Relaxed surfaces of PbSn2S5 (Pnma)

Miller indices refer to the conventional cell with roughly a = 8.6 Å, b = 3.8 Å, c = 24.4 Å. A slab's termination, or an adsorbate's site, needn't be the most stable one. Unless it was free, the lattice is the bulk crystal's, which may come from another functional.

A (001) slab (4 Pb, 20 S and 8 Sn atoms), relaxed in r2SCAN+rVV10 with the first 22 atoms held:
32
Lattice="3.7241 0 0 0 8.7224 0 0 0 37.9706" pbc="T T F"
S 0.931 3.778 11.453
Sn 2.793 5.535 11.814
S 0.931 7.268 12.16
S 2.793 1.454 13.635
Sn 0.931 3.188 13.981
S 2.793 4.944 14.341
S 0.931 7.818 15.603
Sn 2.793 0.744 16.105
S 0.931 2.562 16.507
Pb 0.931 6.89 18.254
S 2.793 0.146 18.585
S 2.793 4.507 19.386
Pb 0.931 2.528 19.717
S 0.931 6.924 21.464
Sn 2.793 5.105 21.865
S 0.931 3.456 22.367
S 2.793 0.583 23.629
Sn 0.931 7.549 23.99
S 2.793 5.815 24.336
S 0.931 2.907 25.811
Sn 2.793 1.173 26.157
S 0.931 8.139 26.517
S 0.931 8.594 7.217
Pb 2.793 1.732 7.667
S 2.793 6.108 9.294
Sn 0.931 7.883 9.666
S 2.793 0.862 10.184
S 2.793 5.223 27.787
Sn 0.931 3.522 28.304
S 2.793 1.747 28.677
Pb 2.793 6.093 30.303
S 0.931 4.233 30.754

A (103) slab (8 Pb, 40 S and 16 Sn atoms), relaxed in r2SCAN+rVV10 with the first 24 atoms held:
64
Lattice="3.7241 0 0 0 35.7455 0 0 0 25.403" pbc="T T F"
S 0.931 4.975 10.39
S 0.931 34.957 10.823
Sn 2.793 12.308 10.86
S 2.793 17.298 11.022
S 0.931 20.482 11.147
S 2.793 23.701 11.185
S 0.931 26.889 11.171
Sn 2.793 6.506 11.323
S 2.793 29.956 11.337
S 0.931 13.913 11.805
Pb 2.793 0.885 11.929
S 0.931 8.011 12.251
S 2.793 11.145 13.152
Pb 0.931 18.27 13.474
S 2.793 5.243 13.598
Sn 0.931 12.65 14.08
S 0.931 24.945 14.066
S 2.793 28.013 14.232
S 0.931 31.2 14.218
S 2.793 34.419 14.256
S 0.931 1.858 14.381
Sn 0.931 6.848 14.543
S 2.793 19.945 14.58
S 2.793 14.181 15.013
S 2.793 5.261 6.824
S 2.793 34.921 7.472
Pb 0.931 11.641 7.648
S 0.931 18.571 8.124
Sn 0.931 6.149 8.178
S 2.793 21.659 8.275
S 0.931 24.815 8.264
S 2.793 28.017 8.304
S 0.931 31.135 8.308
S 2.793 13.362 8.495
Sn 0.931 0.369 8.639
S 2.793 7.809 9.079
S 2.793 2.067 9.295
Pb 0.931 16.197 9.449
Sn 2.793 19.524 9.616
Sn 0.931 22.763 9.719
Sn 2.793 25.935 9.716
Sn 0.931 29.098 9.803
Pb 2.793 32.327 9.816
S 0.931 10.705 10.124
S 2.793 8.45 15.279
Pb 0.931 22.574 15.587
Sn 2.793 25.804 15.6
Sn 0.931 28.966 15.687
Sn 2.793 32.138 15.684
Sn 0.931 35.377 15.787
Pb 2.793 2.959 15.954
S 0.931 17.089 16.108
S 0.931 11.347 16.324
Sn 2.793 18.787 16.764
S 0.931 5.793 16.908
S 2.793 23.767 17.096
S 0.931 26.884 17.099
S 2.793 30.086 17.139
S 0.931 33.242 17.128
Sn 2.793 13.007 17.225
S 2.793 0.585 17.279
Pb 2.793 7.515 17.755
S 0.931 19.98 17.931
S 0.931 13.895 18.579

A (107) slab (16 Pb, 80 S and 32 Sn atoms), relaxed in r2SCAN+rVV10 with the first 90 atoms held:
128
Lattice="3.7241 0 0 0 65.7342 0 0 0 32.1912" pbc="T T F"
S 0.931 60.146 11.64
S 2.793 2.548 11.793
Pb 2.793 7.278 11.799
S 0.931 51.279 11.811
Sn 0.931 55.681 11.82
S 2.793 16.537 12.037
Sn 0.931 18.375 12.337
S 0.931 23.229 12.374
S 2.793 20.092 12.482
Sn 2.793 24.994 12.69
S 2.793 29.98 12.718
Sn 0.931 4.088 12.84
S 2.793 57.179 12.806
Sn 2.793 52.624 12.888
S 0.931 65.268 12.923
S 0.931 26.732 13.011
Sn 0.931 31.719 13.039
S 0.931 36.62 13.247
S 2.793 33.484 13.355
Sn 2.793 38.338 13.391
S 0.931 40.176 13.692
Pb 0.931 44.842 13.673
Sn 2.793 1.032 13.908
S 2.793 5.434 13.917
Pb 0.931 49.435 13.929
S 0.931 54.164 13.935
S 0.931 13.664 13.99
S 2.793 46.803 14.098
S 2.793 62.301 14.088
S 0.931 2.514 14.872
S 0.931 18.012 14.862
S 2.793 10.65 15.025
Pb 2.793 15.38 15.031
S 2.793 51.15 14.97
S 0.931 59.381 15.043
Sn 0.931 63.783 15.052
Pb 2.793 19.973 15.287
S 2.793 24.639 15.268
Sn 0.931 26.477 15.568
S 0.931 31.331 15.605
S 2.793 28.194 15.713
Sn 2.793 33.096 15.921
S 2.793 38.082 15.949
S 2.793 65.281 16.037
Sn 0.931 12.19 16.071
Sn 2.793 60.726 16.12
S 0.931 7.635 16.154
S 0.931 34.834 16.242
Sn 0.931 39.821 16.27
S 0.931 44.722 16.478
S 2.793 41.586 16.586
Sn 2.793 46.44 16.623
S 0.931 48.277 16.923
Pb 0.931 52.944 16.904
Sn 2.793 9.133 17.139
S 2.793 13.536 17.149
S 0.931 21.766 17.221
Pb 0.931 57.537 17.161
S 0.931 62.266 17.166
S 2.793 4.669 17.319
S 2.793 54.905 17.33
S 0.931 10.616 18.103
S 0.931 26.114 18.093
S 2.793 59.252 18.201
S 0.931 1.748 18.274
Sn 0.931 6.151 18.283
S 2.793 18.752 18.256
Pb 2.793 23.482 18.262
Pb 2.793 28.075 18.519
S 2.793 32.741 18.499
Sn 0.931 34.579 18.8
S 0.931 39.433 18.837
S 2.793 36.296 18.944
Sn 2.793 41.198 19.152
S 2.793 46.184 19.18
S 2.793 7.649 19.269
Sn 0.931 20.292 19.303
Sn 2.793 3.094 19.351
S 0.931 15.737 19.385
S 0.931 42.936 19.473
Sn 0.931 47.923 19.501
S 0.931 52.824 19.709
S 2.793 49.688 19.817
Sn 2.793 54.541 19.854
S 0.931 56.379 20.155
S 0.931 4.634 20.398
Sn 2.793 17.235 20.371
S 2.793 21.638 20.38
Pb 0.931 65.639 20.392
S 2.793 12.77 20.551
Pb 0.931 28.908 7.293
S 0.931 63.206 7.54
S 2.793 30.771 7.644
S 2.793 60.13 8.552
Pb 2.793 64.777 8.645
S 2.793 22.224 8.968
Sn 0.931 61.658 9.555
S 0.931 57.12 9.712
Sn 0.931 23.56 9.89
S 0.931 28.629 9.949
S 2.793 25.42 10.145
Sn 2.793 30.389 10.178
S 0.931 32.168 10.504
Pb 0.931 36.712 10.574
Sn 2.793 58.685 10.655
S 2.793 63.037 10.666
S 0.931 5.67 10.788
S 2.793 38.601 10.847
S 2.793 54.161 10.861
S 0.931 18.756 21.33
S 0.931 34.315 21.345
S 2.793 1.513 21.404
S 0.931 9.88 21.525
Sn 0.931 14.232 21.536
Pb 2.793 36.205 21.618
S 2.793 40.748 21.687
Sn 0.931 42.528 22.013
S 0.931 47.497 22.046
S 2.793 44.288 22.243
Sn 2.793 49.357 22.301
S 2.793 15.797 22.479
Sn 2.793 11.258 22.636
S 0.931 50.692 23.223
Pb 0.931 8.14 23.546
S 0.931 12.787 23.64
S 0.931 42.146 24.547
S 2.793 9.71 24.651
Pb 2.793 44.009 24.898
